Crystal record: AgGa2BiSe2 (I-4m2)

This crystal was derived from AgGa2AsSe2 (I-4m2; itself a constructed crystal) by replacing As by Bi.

Method
VASP relaxed the cell in r2SCAN, with PBE PAW potentials (Ga_d, Se, Ag, Bi_d), a 450 eV cutoff, Gaussian smearing of 0.1 eV. A copy was also relaxed with PBEsol (VASP).

Computing times, on virtual CPUs of a shared Intel Xeon server
Method | k-points | One run
r2SCAN (VASP) | 9×9×9 | 2.7 min on 4 CPUs
PBEsol (VASP) | 9×9×9 | 3.5 min on 1 CPU
r2SCAN+rVV10 (VASP) | 9×9×9 | 6.3 min on 2 CPUs
HLE17 (VASP) | 9×9×9 | 4.2 min on 2 CPUs
HSE06 (VASP) | 8×8×8 | 29 min on 16 CPUs
One run is the wall time to compute the 6-atom cell from scratch, at fixed geometry with those k-points, plus any analysis of its bands, orbitals and charges, which differs between methods. HSE06 (VASP) takes its exact exchange from every second k-point along each axis.

For the thermal conductivity, force constants were fitted to randomly displaced supercells, with k-meshes of their own, for the phonons' Boltzmann equation with three-phonon, four-phonon and isotope scattering. The crystal is perfect, ordered and at its 0 K volume, and conduction and scattering by electrons are left out. With r2SCAN or PBEsol, half of about 90 measured crystals came within a fifth and nine in ten within a factor of 2, not counting the softest and most anharmonic, for which no value is given. Heat that tunnels between modes is added, by Wigner's formula. Where a gap was too narrow for Born charges, long-range dipole forces are left out, which in tests changed a value by up to about 10%. A learned potential lacks long-range dipole forces, and is typically 10 to 25% from DFT.

Properties
Property | Method and value
Formation energy (eV/atom) | r2SCAN gives −0.281, PBEsol gives −0.179
Volume per atom (Å³) | r2SCAN gives 27.40, PBEsol gives 26.88
Mean lattice thermal conductivity at 300 K (W/(m K)) | r2SCAN gives 1.69, PBEsol gives 1.66

It has no band gap in r2SCAN. It has none in HSE06 either.

Stability
At 0 K, the machine-learned potential PET-MAD-S 1.6 finds no imaginary vibration in a supercell of 24 atoms.

Structure
data_AgGa2BiSe2
_symmetry_space_group_name_H-M 'I-4m2'
_symmetry_Int_Tables_number 119
_cell_length_a 4.215
_cell_length_b 4.215
_cell_length_c 18.501
_cell_angle_alpha 90
_cell_angle_beta 90
_cell_angle_gamma 90
loop_
_atom_site_label
_atom_site_fract_x
_atom_site_fract_y
_atom_site_fract_z
Ga1 0 0 0.3394
Bi1 0 0.5 0.25
Se1 0.5 0 0.0866
Ag1 0 0 0